Relaxed structures from a DFT study of Se on Hf's site in free-standing monolayer 1T-HfSe2

They can include metastable forms and reference structures, such as a clean host or a free molecule. Learned potentials proposed many of the starting structures, and made any amorphous part.

A slab (Hf35Se73, charge +2), relaxed in r2SCAN+rVV10:
108
Lattice="22.5286 0 0 -11.2643 19.5103 0 0 0 19" pbc="T T F"
Se 5.636 1.097 7.933
Se 9.381 1.091 7.943
Se 13.132 1.091 7.939
Se 16.881 1.096 7.928
Se 7.507 4.347 7.938
Se 11.257 4.346 7.936
Se 15.008 4.348 7.934
Se -0.005 4.361 7.942
Se 3.755 4.351 7.933
Se 18.763 4.352 7.93
Se -1.882 7.601 7.947
Se 1.87 7.6 7.947
Se 5.623 7.598 7.94
Se 9.381 7.596 7.934
Se 13.135 7.597 7.934
Se 16.893 7.601 7.94
Se -0.007 10.849 7.949
Se 3.744 10.85 7.943
Se 7.5 10.849 7.936
Se 11.259 10.845 7.934
Se -3.757 10.851 7.948
Se 15.017 10.85 7.941
Se -5.634 14.1 7.948
Se -1.884 14.101 7.95
Se 1.868 14.101 7.945
Se 5.622 14.099 7.941
Se 9.38 14.094 7.93
Se 13.138 14.093 7.933
Se -7.503 17.344 7.943
Se 7.493 17.345 7.939
Se -3.758 17.351 7.949
Se -0.008 17.35 7.946
Se 3.745 17.351 7.942
Se 1.862 1.088 7.974
Se 20.655 1.088 7.972
Se 11.259 17.365 7.976
Hf 3.766 0.012 9.495
Hf 7.503 0.01 9.506
Hf 11.258 0.01 9.503
Hf 15.013 0.01 9.499
Hf 18.75 0.012 9.493
Se 22.523 0.003 9.506
Hf -1.891 3.274 9.498
Hf 1.879 3.275 9.5
Hf 5.626 3.263 9.501
Hf 9.381 3.262 9.498
Hf 13.135 3.262 9.493
Hf 16.89 3.263 9.494
Hf -3.76 6.512 9.501
Hf -0.006 6.513 9.508
Hf 3.747 6.512 9.503
Hf 7.503 6.514 9.495
Hf 11.258 6.513 9.496
Hf 15.013 6.514 9.493
Hf -5.638 9.764 9.503
Hf -1.884 9.765 9.511
Hf 1.871 9.765 9.509
Hf 5.625 9.765 9.498
Hf 9.38 9.765 9.492
Hf 13.136 9.765 9.494
Hf -7.515 13.016 9.503
Hf -3.761 13.017 9.511
Hf -0.006 13.016 9.507
Hf 3.748 13.017 9.503
Hf 7.503 13.016 9.497
Hf 11.258 13.015 9.497
Hf -9.384 16.251 9.502
Hf -5.638 16.269 9.507
Hf -1.883 16.269 9.511
Hf 1.871 16.269 9.506
Hf 5.626 16.269 9.499
Hf 9.372 16.251 9.5
Se -0.007 2.167 11.027
Se -9.405 18.444 11.026
Se 9.392 18.443 11.025
Se 3.76 2.184 11.06
Se 7.506 2.181 11.06
Se 11.259 2.182 11.059
Se 15.011 2.18 11.054
Se 18.755 2.184 11.056
Se -1.886 5.434 11.07
Se 1.874 5.435 11.071
Se 5.629 5.432 11.059
Se 9.382 5.431 11.056
Se 13.135 5.43 11.054
Se 16.886 5.429 11.055
Se -3.765 8.68 11.064
Se -0.005 8.685 11.069
Se 3.753 8.682 11.062
Se 7.506 8.681 11.056
Se 11.257 8.681 11.054
Se 15.009 8.679 11.057
Se -5.641 11.93 11.065
Se -1.882 11.934 11.07
Se 1.872 11.934 11.066
Se 5.628 11.931 11.058
Se 9.38 11.929 11.054
Se 13.134 11.929 11.057
Se -7.511 15.18 11.072
Se -3.758 15.183 11.07
Se -0.004 15.184 11.068
Se 3.746 15.183 11.062
Se 7.497 15.18 11.067
Se 11.257 15.17 11.06
Se -5.635 18.436 11.071
Se -1.882 18.44 11.066
Se 1.872 18.439 11.062
Se 5.621 18.435 11.065

A slab (Hf35Se73, charge +2), relaxed in r2SCAN+rVV10:
108
Lattice="22.5286 0 0 -11.2643 19.5103 0 0 0 19" pbc="T T F"
Se 20.369 0.386 7.814
Se -1.898 7.548 7.839
Se 1.888 7.555 7.792
Se 5.649 7.573 7.837
Se -3.77 10.83 7.818
Se 0.008 10.834 7.778
Se 3.787 10.842 7.784
Se -1.88 14.112 7.822
Se 1.893 14.13 7.833
Se 1.827 1.025 7.939
Se 5.64 1.073 7.883
Se 9.402 1.083 7.934
Se 3.722 4.28 7.869
Se 7.52 4.317 7.893
Se 16.871 7.546 7.882
Se 9.405 7.583 7.886
Se 13.148 7.564 7.917
Se 11.275 10.846 7.884
Se 15.016 10.824 7.87
Se 7.534 10.873 7.858
Se -5.632 14.089 7.871
Se 13.163 14.086 7.91
Se 5.664 14.23 7.933
Se 9.409 14.173 7.934
Se -7.483 17.31 7.923
Se -3.741 17.356 7.885
Se 0.012 17.387 7.893
Se 7.936 17.77 7.855
Se 13.171 1.082 8.008
Se 18.815 4.232 8.037
Se -0.1 4.256 7.953
Se 11.288 4.315 7.952
Se 15.031 4.298 7.999
Se 11.386 17.248 7.988
Se 3.84 17.367 8.028
Se 16.913 1.055 8.143
Hf 1.888 9.748 9.331
Hf -1.873 9.76 9.334
Hf 3.74 12.942 9.341
Hf -0.003 12.998 9.334
Hf 5.622 3.246 9.441
Hf 0.048 6.549 9.358
Hf 3.775 6.48 9.387
Hf 7.512 6.494 9.422
Hf 18.727 6.552 9.42
Hf 5.654 9.739 9.39
Hf 9.389 9.749 9.432
Hf -5.632 9.76 9.411
Hf -7.47 12.972 9.439
Hf -3.731 12.994 9.381
Hf 7.528 13.007 9.437
Hf -5.591 16.247 9.444
Hf -1.895 16.253 9.427
Hf 1.793 16.27 9.425
Se 11.324 19.324 9.427
Hf -7.46 19.502 9.444
Hf 7.517 0.005 9.476
Hf 11.245 0.017 9.529
Hf 1.863 3.245 9.498
Hf 9.373 3.257 9.486
Hf 11.252 6.503 9.477
Hf 14.998 6.498 9.511
Hf 13.146 9.732 9.452
Hf 11.299 12.962 9.457
Hf -9.265 16.169 9.549
Hf 14.968 0.023 9.618
Hf 13.118 3.262 9.564
Hf 16.863 3.272 9.601
Hf 9.498 16.211 9.625
Hf 5.425 16.153 9.706
Hf -1.857 3.483 9.751
Hf 18.678 0.022 9.885
Se 0.018 8.692 10.91
Se 3.745 8.677 10.91
Se -1.846 11.903 10.917
Se 1.88 11.905 10.904
Se 5.615 11.919 10.939
Se -0.021 2.095 10.968
Se 3.759 2.159 11.011
Se 7.486 2.167 11.023
Se 5.615 5.428 10.975
Se 9.362 5.435 11.023
Se 1.876 5.455 10.968
Se -3.72 8.69 10.958
Se 7.496 8.681 10.971
Se 11.256 8.689 11.01
Se 15.037 8.699 11.011
Se -5.585 11.899 10.977
Se 9.383 11.928 10.997
Se 13.164 11.913 11.009
Se -3.711 15.134 10.985
Se 0 15.125 10.965
Se 7.513 15.199 11.019
Se -9.387 18.432 11.004
Se -5.628 18.406 11.025
Se -1.898 18.393 11.03
Se 11.23 2.169 11.084
Se 13.126 5.449 11.076
Se 16.913 5.482 11.074
Se -1.84 5.58 11.109
Se -7.407 15.116 11.061
Se 3.642 15.07 11.08
Se 11.346 15.121 11.093
Se 1.823 18.373 11.086
Se 9.456 18.38 11.14
Se 14.99 2.184 11.165
Se 18.809 2.235 11.197
Se 5.572 18.332 11.222

A slab (Hf35Se73, charge +2), relaxed in r2SCAN+rVV10:
108
Lattice="22.5286 0 0 -11.2643 19.5103 0 0 0 19" pbc="T T F"
Se 1.22 1.29 7.791
Se 21.291 1.293 7.791
Se 0.001 17.355 7.85
Se 9.371 1.101 7.858
Se 13.16 1.1 7.862
Se 3.723 4.336 7.894
Se 7.48 4.328 7.905
Se 11.264 4.339 7.906
Se 15.048 4.326 7.909
Se 18.802 4.335 7.898
Se -0.003 4.532 7.897
Se -1.889 7.642 7.913
Se 1.886 7.642 7.913
Se 5.633 7.595 7.912
Se 9.382 7.583 7.933
Se 13.145 7.582 7.933
Se 16.894 7.594 7.913
Se -3.778 10.854 7.907
Se 0 10.856 7.897
Se 3.777 10.856 7.91
Se -5.681 14.08 7.917
Se -1.892 14.088 7.87
Se 1.893 14.088 7.873
Se 5.68 14.082 7.923
Se -3.796 17.339 7.889
Se 3.797 17.339 7.895
Se 5.509 1.022 7.962
Se 17.022 1.022 7.971
Se 7.523 10.842 7.955
Se 11.263 10.835 7.973
Se 15.003 10.841 7.952
Se 9.405 14.088 8.004
Se 13.121 14.086 8
Se -7.581 17.401 8.036
Se 7.58 17.403 8.045
Se 11.261 17.36 8.136
Hf 7.564 0.017 9.402
Hf 11.265 0.004 9.414
Hf 14.967 0.018 9.408
Hf 0 13.034 9.43
Hf -1.875 16.257 9.397
Hf 1.875 16.257 9.4
Hf 5.608 3.255 9.458
Hf 9.381 3.272 9.461
Hf 13.146 3.272 9.463
Hf 16.92 3.255 9.465
Hf -1.835 3.398 9.465
Hf 1.832 3.4 9.462
Hf 7.5 6.496 9.479
Hf 11.264 6.499 9.48
Hf 15.027 6.496 9.48
Hf -3.764 6.557 9.457
Hf -0.001 6.606 9.499
Hf 3.762 6.558 9.455
Hf 9.385 9.728 9.515
Hf 13.141 9.728 9.514
Hf -1.876 9.792 9.464
Hf 1.874 9.792 9.466
Hf 5.641 9.765 9.492
Hf 16.886 9.764 9.49
Hf -3.743 12.989 9.457
Hf 3.742 12.989 9.462
Hf 7.522 12.98 9.546
Hf 15.005 12.979 9.542
Hf -5.615 16.173 9.452
Hf 5.615 16.174 9.461
Hf 11.263 12.956 9.568
Hf 9.403 16.186 9.606
Hf 13.125 16.184 9.596
Hf -7.334 19.373 9.717
Hf 7.339 19.374 9.729
Se 11.266 19.451 9.852
Se 3.641 2.165 10.955
Se 7.49 2.153 10.992
Se 11.263 2.152 10.987
Se 15.035 2.154 10.998
Se 18.885 2.168 10.965
Se 5.6 5.401 11.019
Se 9.375 5.401 11.031
Se 13.151 5.401 11.032
Se 16.926 5.404 11.022
Se -1.854 5.482 11.048
Se 1.853 5.481 11.046
Se -3.744 8.679 11.034
Se 3.741 8.677 11.034
Se -0.001 8.771 11.05
Se -1.875 11.972 11.018
Se 1.872 11.971 11.02
Se -3.735 15.196 11.005
Se -0.002 15.206 10.975
Se 3.733 15.195 11.01
Se -1.877 18.433 10.972
Se 1.874 18.433 10.975
Se 0.001 2.244 11.081
Se 7.492 8.646 11.052
Se 11.264 8.639 11.064
Se 15.035 8.648 11.051
Se -5.605 11.918 11.05
Se 5.603 11.916 11.054
Se 9.374 11.886 11.102
Se 13.154 11.887 11.1
Se -7.464 15.155 11.098
Se 7.463 15.153 11.105
Se -5.539 18.378 11.125
Se 5.538 18.379 11.133
Se 11.267 15.116 11.166
Se -9.396 18.407 11.199
Se 9.395 18.404 11.209

A slab (Hf35Se73, charge +2), relaxed in r2SCAN+rVV10:
108
Lattice="22.5286 0 0 -11.2643 19.5103 0 0 0 19" pbc="T T F"
Se 5.629 1.083 7.932
Se 9.385 1.08 7.923
Se 13.145 1.08 7.927
Se 16.903 1.082 7.942
Se 3.751 4.337 7.936
Se 7.508 4.336 7.922
Se 11.266 4.335 7.917
Se 15.023 4.335 7.929
Se 18.779 4.333 7.945
Se -1.875 7.587 7.945
Se 1.872 7.587 7.943
Se 5.625 7.588 7.928
Se 9.386 7.588 7.917
Se 13.144 7.587 7.92
Se 16.903 7.587 7.932
Se -3.751 10.84 7.934
Se -0.001 10.838 7.936
Se 3.75 10.841 7.933
Se 7.505 10.843 7.927
Se 11.264 10.842 7.923
Se 15.023 10.843 7.927
Se -5.631 14.093 7.936
Se -1.878 14.09 7.932
Se 1.877 14.091 7.933
Se 5.63 14.094 7.939
Se 9.385 14.098 7.936
Se 13.141 14.097 7.934
Se -3.756 17.34 7.934
Se 0 17.339 7.929
Se 3.756 17.342 7.94
Se 1.858 1.077 7.991
Se 20.662 1.077 7.999
Se -0.004 4.345 7.962
Se -7.503 17.338 7.951
Se 7.501 17.342 7.958
Se 11.259 17.36 7.991
Se -0.004 0.004 9.49
Hf 7.509 0.001 9.489
Hf 11.263 0.001 9.484
Hf 15.018 0.003 9.496
Hf -1.881 3.268 9.536
Hf 1.885 3.271 9.525
Hf 5.633 3.252 9.492
Hf 9.388 3.253 9.476
Hf 13.142 3.253 9.481
Hf 16.899 3.252 9.502
Hf -3.755 6.502 9.502
Hf 0 6.506 9.512
Hf 3.755 6.505 9.497
Hf 7.51 6.505 9.478
Hf 11.265 6.505 9.476
Hf 15.02 6.505 9.483
Hf -5.633 9.756 9.489
Hf -1.879 9.756 9.501
Hf 1.876 9.756 9.498
Hf 5.633 9.756 9.487
Hf 9.388 9.756 9.478
Hf 13.142 9.758 9.478
Hf -7.512 13.011 9.492
Hf -3.756 13.007 9.495
Hf -0.001 13.008 9.491
Hf 3.753 13.005 9.496
Hf 7.511 13.006 9.494
Hf 11.264 13.011 9.493
Hf 9.37 16.248 9.526
Hf -9.378 16.251 9.522
Hf -5.633 16.259 9.501
Hf -1.879 16.259 9.492
Hf 1.874 16.26 9.494
Hf 5.625 16.255 9.506
Hf -7.493 19.508 9.52
Hf 7.488 19.504 9.535
Se 0.004 2.158 11.047
Se 7.517 2.171 11.045
Se 11.263 2.172 11.04
Se 5.64 5.424 11.048
Se 9.389 5.421 11.037
Se 13.138 5.422 11.04
Se 7.514 8.67 11.041
Se 11.264 8.67 11.038
Se 15.015 8.672 11.044
Se 9.387 11.916 11.048
Se 13.142 11.917 11.047
Se -9.39 18.432 11.041
Se -1.874 18.43 11.047
Se 9.398 18.433 11.047
Se 3.773 2.178 11.069
Se 15.01 2.172 11.052
Se 18.755 2.18 11.079
Se -1.881 5.44 11.083
Se 1.883 5.436 11.079
Se 16.889 5.426 11.055
Se -3.76 8.676 11.056
Se 0 8.684 11.064
Se 3.76 8.676 11.053
Se -5.634 11.921 11.051
Se -1.876 11.927 11.055
Se 1.875 11.926 11.055
Se 5.632 11.919 11.051
Se -7.496 15.165 11.071
Se -3.747 15.173 11.056
Se -0.001 15.175 11.052
Se 3.744 15.17 11.059
Se 7.494 15.161 11.076
Se 11.266 15.155 11.069
Se -5.615 18.423 11.07
Se 1.871 18.43 11.05
Se 5.61 18.42 11.079

A slab (Hf35Se73), relaxed in r2SCAN+rVV10:
108
Lattice="22.5286 0 0 -11.2643 19.5103 0 0 0 19" pbc="T T F"
Se 13.134 1.079 7.933
Se 16.894 1.082 7.911
Se 3.765 4.335 7.943
Se 11.256 4.338 7.939
Se 15.01 4.339 7.919
Se 18.774 4.336 7.906
Se 0.009 4.35 7.934
Se -1.874 7.595 7.929
Se 1.886 7.592 7.943
Se 13.134 7.594 7.937
Se 16.895 7.596 7.924
Se -3.754 10.848 7.945
Se 0.003 10.845 7.946
Se 15.016 10.849 7.95
Se 9.392 14.085 7.95
Se 3.75 17.336 7.94
Se 7.5 17.326 7.942
Se 1.873 1.073 7.992
Se 5.634 1.086 7.956
Se 9.379 1.081 7.955
Se 20.67 1.071 7.968
Se 7.51 4.338 7.956
Se 5.633 7.589 7.953
Se 9.383 7.591 7.951
Se 3.757 10.84 7.952
Se 7.509 10.84 7.956
Se 11.261 10.84 7.957
Se -5.634 14.094 7.967
Se -1.879 14.094 7.959
Se 1.876 14.089 7.951
Se 5.632 14.084 7.952
Se 13.139 14.09 7.957
Se -7.496 17.334 7.973
Se -3.756 17.343 7.97
Se -0.006 17.339 7.954
Se 11.269 17.35 7.996
Hf 3.778 -0.002 9.529
Hf 7.512 0.001 9.522
Hf 11.264 0.001 9.504
Hf 15.017 0.001 9.483
Hf -1.885 3.272 9.485
Hf 1.885 3.276 9.51
Hf 5.631 3.252 9.519
Hf 9.386 3.254 9.507
Hf 13.141 3.254 9.483
Hf 16.895 3.253 9.469
Hf -3.755 6.504 9.472
Hf 0 6.508 9.486
Hf 3.757 6.506 9.506
Hf 7.511 6.503 9.511
Hf 11.265 6.504 9.498
Hf 15.018 6.504 9.478
Hf -5.632 9.755 9.494
Hf -1.877 9.757 9.495
Hf 1.876 9.757 9.504
Hf 5.632 9.756 9.513
Hf 9.388 9.753 9.514
Hf 13.141 9.755 9.504
Hf -7.509 13.005 9.519
Hf -3.754 13.007 9.516
Hf 0 13.007 9.511
Hf 3.753 13.007 9.51
Hf 7.509 13.005 9.512
Hf 11.263 13.006 9.523
Hf -9.374 16.238 9.532
Hf 9.369 16.24 9.519
Hf -5.63 16.258 9.527
Hf -1.877 16.257 9.52
Hf 1.876 16.257 9.506
Hf 5.628 16.258 9.496
Se -11.263 19.508 9.481
Hf 7.486 19.508 9.489
Se -0.008 2.158 11.009
Se 15.023 2.171 11.032
Se 18.757 2.18 11.033
Se -1.881 5.428 11.046
Se 13.149 5.418 11.043
Se 16.898 5.419 11.026
Se -3.756 8.662 11.043
Se 15.023 8.662 11.048
Se -9.409 18.44 11.033
Se 9.393 18.442 11.013
Se 3.763 2.182 11.074
Se 7.515 2.172 11.071
Se 11.273 2.172 11.054
Se 1.869 5.432 11.067
Se 5.63 5.426 11.067
Se 9.392 5.421 11.063
Se -0.003 8.673 11.052
Se 3.752 8.671 11.064
Se 7.51 8.671 11.069
Se 11.268 8.667 11.063
Se -5.632 11.913 11.066
Se -1.875 11.916 11.064
Se 1.876 11.921 11.065
Se 5.631 11.923 11.068
Se 9.382 11.921 11.071
Se 13.144 11.915 11.07
Se -7.502 15.169 11.094
Se -3.747 15.168 11.079
Se 0.005 15.173 11.07
Se 3.752 15.175 11.061
Se 7.495 15.174 11.076
Se 11.259 15.16 11.078
Se -5.625 18.423 11.094
Se -1.87 18.431 11.072
Se 1.884 18.433 11.053
Se 5.624 18.427 11.056

A slab (Hf35Se73), relaxed in r2SCAN+rVV10:
108
Lattice="22.5286 0 0 -11.2643 19.5103 0 0 0 19" pbc="T T F"
Se 2.365 1.29 7.405
Se -0.031 4.595 7.7
Se 5.83 1.11 7.935
Se 19.795 1.108 7.884
Se 3.946 4.515 7.871
Se 18.529 4.481 7.973
Se 1.939 7.72 8.049
Se -7.476 17.114 8.018
Se -1.945 7.697 8.057
Se 9.433 1.097 8.228
Se 7.587 4.384 8.154
Se 14.943 4.354 8.249
Se 16.808 7.648 8.191
Se 5.706 7.68 8.187
Se -3.781 10.859 8.215
Se 0.017 10.901 8.198
Se -5.63 14.009 8.224
Se -1.853 14.099 8.243
Se -3.69 17.32 8.166
Se 16.787 1.041 8.298
Se 13.121 1.089 8.312
Se -0.351 1.171 8.335
Se 11.266 4.362 8.279
Se 9.409 7.627 8.291
Se 13.106 7.611 8.299
Se 14.984 10.82 8.279
Se 3.804 10.914 8.26
Se 7.549 10.906 8.34
Se 13.109 13.954 8.26
Se 1.915 14.121 8.312
Se 0.04 17.351 8.291
Se 11.254 10.855 8.362
Se 5.669 14.133 8.384
Se 3.791 17.33 8.376
Se 9.419 14.213 8.473
Se 7.574 17.298 8.488
Se 11.426 17.483 8.665
Hf 1.933 3.289 9.024
Hf -1.924 3.345 9.136
Hf 3.768 0.012 9.164
Hf 0.004 6.558 9.479
Hf 5.638 3.26 9.552
Hf -3.755 6.517 9.643
Hf 3.744 6.524 9.611
Hf -1.87 9.776 9.713
Hf 1.888 9.777 9.732
Hf -5.598 16.26 9.663
Hf -3.771 19.506 9.703
Hf 9.374 3.25 9.789
Hf 16.871 3.257 9.757
Hf 7.499 6.519 9.775
Hf 15.006 6.508 9.81
Hf -5.611 9.723 9.804
Hf 5.637 9.772 9.825
Hf -7.447 12.906 9.847
Hf -3.727 13.011 9.787
Hf 0.018 13.017 9.814
Hf -9.232 16.001 9.79
Hf -1.868 16.263 9.801
Hf 11.252 0.012 9.853
Hf 14.993 0.012 9.896
Hf 13.123 3.263 9.851
Hf 11.25 6.501 9.865
Hf 13.13 9.742 9.895
Hf 9.384 9.758 9.896
Hf 3.769 13.013 9.895
Hf 7.537 13.036 9.938
Hf 1.869 16.27 9.89
Hf 11.249 13.001 9.964
Hf 5.62 16.25 9.982
Hf 7.462 19.452 10.078
Hf 9.372 16.343 10.216
Se -9.799 18.503 10.436
Se -0.029 2.06 10.536
Se 3.559 2.095 10.819
Se 1.835 5.258 10.916
Se -1.816 5.332 10.974
Se 18.931 2.357 11.138
Se -5.829 18.514 11.065
Se 7.388 2.179 11.234
Se 5.548 5.35 11.193
Se 0.007 8.598 11.199
Se 16.952 5.45 11.283
Se -3.712 8.641 11.285
Se 3.725 8.613 11.278
Se -1.87 11.896 11.334
Se -3.77 15.197 11.314
Se -1.961 18.446 11.337
Se 11.216 2.19 11.395
Se 15.041 2.229 11.396
Se 9.335 5.409 11.367
Se 13.145 5.434 11.404
Se 7.475 8.634 11.394
Se 11.258 8.659 11.448
Se 15.054 8.658 11.393
Se -5.584 11.908 11.384
Se 1.86 11.886 11.373
Se 5.624 11.899 11.441
Se 13.2 11.903 11.449
Se -7.386 15.177 11.372
Se -0.028 15.168 11.398
Se 1.82 18.444 11.439
Se 9.387 11.902 11.497
Se 11.414 15.15 11.512
Se 3.722 15.162 11.484
Se 5.531 18.45 11.529
Se 7.469 15.141 11.595
Se 9.295 18.509 11.552

A slab (Hf35Se73, charge +1, net moment 1 μB), relaxed in r2SCAN+rVV10:
108
Lattice="22.5286 0 0 -11.2643 19.5103 0 0 0 19" pbc="T T F"
Se 2.122 1.223 7.52
Se 5.718 1.114 7.77
Se -7.483 17.156 7.822
Se -0.149 4.38 7.908
Se 3.765 4.392 7.853
Se 1.866 7.63 7.916
Se -5.624 14.004 7.942
Se -1.847 14.093 7.946
Se -3.699 17.332 7.892
Se 9.408 1.099 7.966
Se 7.509 4.346 7.954
Se 11.264 4.347 8.042
Se -1.944 7.625 7.973
Se 5.644 7.626 7.973
Se 9.384 7.599 8.035
Se 16.825 7.609 8.039
Se -3.775 10.826 7.978
Se 14.988 10.791 8.017
Se 0.01 10.869 7.956
Se 3.784 10.887 7.991
Se 13.115 13.938 7.978
Se 1.927 14.126 8.01
Se 0.055 17.362 7.989
Se 13.164 1.107 8.066
Se 20.339 1.256 8.093
Se 15.003 4.341 8.109
Se 18.626 4.438 8.055
Se 13.117 7.582 8.073
Se 11.248 10.841 8.087
Se 7.536 10.897 8.064
Se 5.688 14.162 8.103
Se 3.839 17.368 8.105
Se 16.955 1.092 8.207
Se 9.426 14.246 8.227
Se 7.646 17.396 8.311
Se 11.473 17.582 8.599
Hf -7.461 19.491 9.123
Hf 1.823 3.207 9.24
Se -0.233 0.904 9.424
Hf 5.601 3.251 9.438
Hf -5.571 16.236 9.4
Hf 9.354 3.248 9.547
Hf 3.722 6.489 9.477
Hf 7.48 6.509 9.541
Hf 0.002 6.588 9.459
Hf -1.869 9.8 9.511
Hf 1.898 9.789 9.51
Hf -3.715 13.014 9.5
Hf 0.031 13.024 9.52
Hf -9.192 15.94 9.523
Hf -1.849 16.259 9.498
Hf -3.749 19.497 9.459
Hf 11.268 0.008 9.564
Hf 15.024 0.019 9.65
Hf 13.1 3.263 9.638
Hf 20.502 3.5 9.584
Hf 11.228 6.497 9.62
Hf 18.717 6.594 9.602
Hf 9.367 9.746 9.619
Hf 13.109 9.737 9.64
Hf 16.899 9.744 9.585
Hf 5.624 9.757 9.56
Hf -7.439 12.882 9.563
Hf 3.78 13.024 9.593
Hf 1.887 16.277 9.588
Hf 16.823 3.282 9.724
Hf 14.972 6.52 9.655
Hf 7.529 13.023 9.656
Hf 11.238 12.978 9.695
Hf 5.641 16.267 9.721
Hf 9.376 16.307 10.027
Hf 7.494 19.483 9.984
Se -9.671 18.379 10.47
Se 3.627 2.024 10.839
Se 1.855 5.376 10.948
Se -5.749 18.442 10.895
Se 7.418 2.14 11.028
Se 5.564 5.359 11.037
Se -3.739 15.189 11.035
Se 11.198 2.161 11.141
Se 9.322 5.398 11.125
Se -1.889 5.589 11.132
Se 7.467 8.64 11.135
Se 0.012 8.69 11.059
Se 3.734 8.658 11.066
Se -3.741 8.754 11.139
Se -5.58 11.941 11.126
Se -1.856 11.945 11.078
Se 1.871 11.923 11.101
Se -7.367 15.142 11.109
Se -0.009 15.182 11.097
Se -1.936 18.426 11.059
Se 14.966 2.188 11.235
Se -0.029 2.514 11.16
Se 13.094 5.428 11.197
Se 16.879 5.496 11.21
Se 11.236 8.661 11.187
Se 15.024 8.695 11.18
Se 5.621 11.911 11.156
Se 9.378 11.892 11.22
Se 13.201 11.901 11.174
Se 3.729 15.167 11.19
Se 1.826 18.433 11.157
Se 18.8 2.316 11.268
Se 11.439 15.106 11.256
Se 5.514 18.423 11.324
Se 7.457 15.121 11.352
Se 9.281 18.431 11.48

A slab (Hf35Se73, charge +1, net moment 1 μB), relaxed in r2SCAN+rVV10:
108
Lattice="22.5286 0 0 -11.2643 19.5103 0 0 0 19" pbc="T T F"
Se 2.008 1.193 7.532
Se 5.723 1.111 7.71
Se -0.139 4.371 7.82
Se 3.802 4.416 7.766
Se 1.883 7.632 7.833
Se -7.507 17.154 7.779
Se -3.709 17.333 7.835
Se 9.409 1.093 7.911
Se 7.527 4.349 7.889
Se -1.938 7.625 7.876
Se 5.658 7.627 7.907
Se -3.776 10.83 7.896
Se 14.985 10.79 7.946
Se 0.014 10.871 7.871
Se 3.793 10.885 7.916
Se 13.11 13.939 7.932
Se -5.632 14.012 7.882
Se -1.851 14.099 7.874
Se 1.928 14.127 7.934
Se 0.05 17.362 7.925
Se 13.161 1.1 8.003
Se 20.347 1.252 7.986
Se 11.269 4.341 7.98
Se 15.003 4.332 8.033
Se 18.632 4.423 7.964
Se 9.391 7.594 7.975
Se 13.118 7.575 8.005
Se 16.824 7.605 7.952
Se 11.25 10.832 8.028
Se 7.544 10.889 8
Se 5.697 14.155 8.03
Se 3.839 17.366 8.031
Se 16.945 1.082 8.132
Se 9.432 14.225 8.168
Se 7.67 17.383 8.239
Se 11.461 17.566 8.564
Hf 3.763 0.011 9.036
Hf 1.887 3.24 9.127
Hf -5.579 16.25 9.35
Hf 5.622 3.247 9.365
Hf 3.737 6.504 9.414
Hf 0.012 6.58 9.358
Hf -1.866 9.797 9.421
Hf 1.896 9.789 9.427
Hf -3.717 13.016 9.426
Hf 0.029 13.025 9.441
Hf -1.853 16.261 9.437
Hf -3.764 19.496 9.405
Hf 11.266 0.004 9.506
Se -0.415 0.742 9.502
Hf 9.362 3.24 9.486
Hf -2.017 3.496 9.503
Hf 7.49 6.506 9.483
Hf -3.804 6.588 9.499
Hf -5.623 9.739 9.5
Hf 5.629 9.757 9.494
Hf -7.434 12.877 9.499
Hf 3.779 13.023 9.515
Hf -9.196 15.929 9.495
Hf 1.886 16.277 9.517
Hf 15.029 0.016 9.585
Hf 13.104 3.253 9.572
Hf 16.826 3.279 9.641
Hf 11.235 6.488 9.56
Hf 14.978 6.514 9.578
Hf 9.373 9.736 9.563
Hf 13.115 9.727 9.574
Hf 7.528 13.01 9.593
Hf 11.245 12.958 9.647
Hf 5.642 16.266 9.637
Hf 7.515 19.494 9.881
Hf 9.375 16.26 9.966
Se -9.672 18.366 10.439
Se 3.641 2.048 10.764
Se -5.769 18.453 10.831
Se 1.857 5.381 10.869
Se 7.423 2.143 10.97
Se 0.006 2.525 11.025
Se 5.57 5.359 10.97
Se -1.882 5.59 11.036
Se -3.733 8.743 11.047
Se 0.012 8.683 10.966
Se 3.731 8.663 10.996
Se -1.854 11.937 10.996
Se 1.871 11.922 11.02
Se -3.742 15.184 10.971
Se -0.007 15.175 11.025
Se -1.938 18.422 10.999
Se 11.206 2.158 11.083
Se 9.33 5.394 11.066
Se 13.107 5.423 11.129
Se 16.895 5.491 11.122
Se 7.468 8.638 11.075
Se 11.245 8.653 11.126
Se 15.038 8.685 11.104
Se -5.573 11.929 11.053
Se 5.614 11.909 11.088
Se 13.21 11.886 11.116
Se -7.363 15.128 11.062
Se 3.735 15.166 11.112
Se 1.831 18.425 11.092
Se 14.978 2.186 11.166
Se 18.812 2.308 11.183
Se 9.373 11.88 11.164
Se 11.43 15.079 11.216
Se 5.537 18.425 11.237
Se 7.443 15.109 11.289
Se 9.23 18.37 11.468
